Relaxed structures: Al0.1875Ga0.8125N/AlN on Al0.75Ga0.25N(10−10)

Each layer is strained to the substrate's lattice, and an alloy is one quasirandom cell.

A superlattice of the two layers (Al38Ga26N64), relaxed in r2SCAN:
128
Lattice="10.046 0 0 0 6.244 0 0 0 21.7976" pbc="T T T"
N 0.708 1.565 0.934
Ga 3.739 1.567 0.927
N 5.675 1.562 0.877
Ga 8.806 1.564 0.913
N 0.708 4.679 0.934
Ga 3.739 4.677 0.927
N 5.675 4.682 0.877
Ga 8.806 4.68 0.913
Al 1.245 0 1.847
Ga 6.27 0 1.837
Ga 6.258 3.122 1.848
N 3.114 0 1.861
N 8.201 0 1.857
Al 1.257 3.122 1.853
N 3.133 3.122 1.915
N 8.189 3.122 1.861
N 0.679 0 3.645
N 0.673 3.122 3.643
Ga 3.75 0 3.689
N 5.677 0 3.672
Ga 8.796 0 3.693
Al 3.75 3.122 3.696
N 5.621 3.122 3.675
Ga 8.796 3.122 3.692
Ga 1.259 1.563 4.626
N 3.186 1.595 4.623
Ga 6.26 1.567 4.624
N 8.194 1.563 4.644
N 3.186 4.649 4.623
Ga 1.259 4.681 4.626
Ga 6.26 4.677 4.624
N 8.194 4.681 4.644
N 0.699 1.558 6.496
Ga 3.739 1.559 6.482
N 5.666 1.561 6.462
Ga 8.806 1.559 6.477
N 0.699 4.686 6.496
Ga 3.739 4.685 6.482
N 5.666 4.683 6.462
Ga 8.806 4.685 6.477
Al 1.258 0 7.399
Ga 6.262 0 7.413
N 8.188 0 7.423
Al 1.247 3.122 7.397
N 3.112 3.122 7.422
Ga 6.274 3.122 7.405
N 8.199 3.122 7.42
N 3.131 0 7.463
N 0.674 0 9.185
Al 3.744 0 9.249
N 5.619 0 9.237
N 0.68 3.122 9.191
N 5.676 3.122 9.239
Ga 8.793 0 9.256
Ga 3.746 3.122 9.251
Ga 8.791 3.122 9.26
N 3.196 1.524 10.201
Ga 1.257 1.557 10.171
Ga 6.258 1.554 10.19
N 8.198 1.558 10.223
Ga 1.257 4.687 10.171
N 3.196 4.72 10.201
Ga 6.258 4.69 10.19
N 8.198 4.686 10.223
N 0.622 1.56 12.019
Al 3.747 1.557 11.997
N 5.642 1.56 12.039
Al 8.771 1.56 12.006
N 0.622 4.684 12.019
Al 3.747 4.687 11.997
N 5.642 4.684 12.039
Al 8.771 4.684 12.006
Al 1.236 0 12.889
N 3.136 0 12.881
Al 6.259 0 12.899
N 8.162 0 12.884
Al 1.236 3.122 12.886
N 3.138 3.122 12.871
Al 6.259 3.122 12.896
N 8.163 3.122 12.883
N 0.629 0 14.678
Al 3.743 0 14.67
N 5.651 0 14.684
Al 8.767 0 14.673
N 0.63 3.122 14.677
Al 3.743 3.122 14.665
N 5.651 3.122 14.682
Al 8.768 3.122 14.672
Al 1.233 1.561 15.562
N 3.14 1.562 15.552
Al 6.256 1.561 15.562
N 8.164 1.561 15.554
Al 1.233 4.683 15.562
N 3.14 4.682 15.552
Al 6.256 4.683 15.562
N 8.164 4.683 15.554
Al 3.743 1.561 17.341
N 5.652 1.561 17.35
Al 8.768 1.561 17.342
Al 3.743 4.683 17.341
N 5.652 4.683 17.35
Al 8.768 4.683 17.342
N 0.63 1.561 17.354
N 0.63 4.683 17.354
Al 1.233 0 18.241
N 3.14 0 18.224
Al 6.255 0 18.231
N 8.164 0 18.223
Al 1.233 3.122 18.24
N 3.14 3.122 18.222
Al 6.256 3.122 18.23
N 8.164 3.122 18.222
N 0.627 0 20.036
Al 3.748 0 20.012
N 5.652 0 20.02
Al 8.771 0 20.009
N 0.626 3.122 20.034
Al 3.749 3.122 20.008
N 5.652 3.122 20.019
Al 8.771 3.122 20.008
Al 1.238 1.562 20.918
N 3.13 1.564 20.87
Al 6.259 1.562 20.896
N 8.159 1.561 20.871
Al 1.238 4.682 20.918
N 3.13 4.68 20.87
Al 6.259 4.682 20.897
N 8.159 4.683 20.871
